Relaxed crystal structures

CoAs (Pnma), relaxed in PBE:
{"group": "Pnma", "cell": {"a": 5.263, "b": 3.496, "c": 5.861}, "sites": [["Co", "4c", 0.0003, 0.25, 0.2006], ["As", "4c", 0.2012, 0.25, 0.5884]]}

MnAs (Pnma), relaxed in PBE:
{"group": "Pnma", "cell": {"a": 5.538, "b": 3.426, "c": 6.012}, "sites": [["Mn", "4c", 0.0034, 0.25, 0.1893], ["As", "4c", 0.1957, 0.25, 0.5818]]}

CoPt (Pnma), relaxed in PBE:
{"group": "Pnma", "cell": {"a": 4.686, "b": 4.322, "c": 5.346}, "sites": [["Co", "4c", 0.0783, 0.25, 0.1257], ["Pt", "4c", 0.0957, 0.25, 0.6245]]}

NiPt (Pnma), relaxed in PBE:
{"group": "Pnma", "cell": {"a": 4.662, "b": 4.387, "c": 5.276}, "sites": [["Ni", "4c", 0.0854, 0.25, 0.1275], ["Pt", "4c", 0.0991, 0.25, 0.6238]]}

CoPd (Pnma), relaxed in PBE:
{"group": "Pnma", "cell": {"a": 4.649, "b": 4.306, "c": 5.331}, "sites": [["Co", "4c", 0.0742, 0.25, 0.1261], ["Pd", "4c", 0.0946, 0.25, 0.6236]]}

FeNi (Pnma), relaxed in PBE:
{"group": "Pnma", "cell": {"a": 4.409, "b": 4.118, "c": 5.004}, "sites": [["Fe", "4c", 0.1005, 0.25, 0.1212], ["Ni", "4c", 0.0863, 0.25, 0.6248]]}
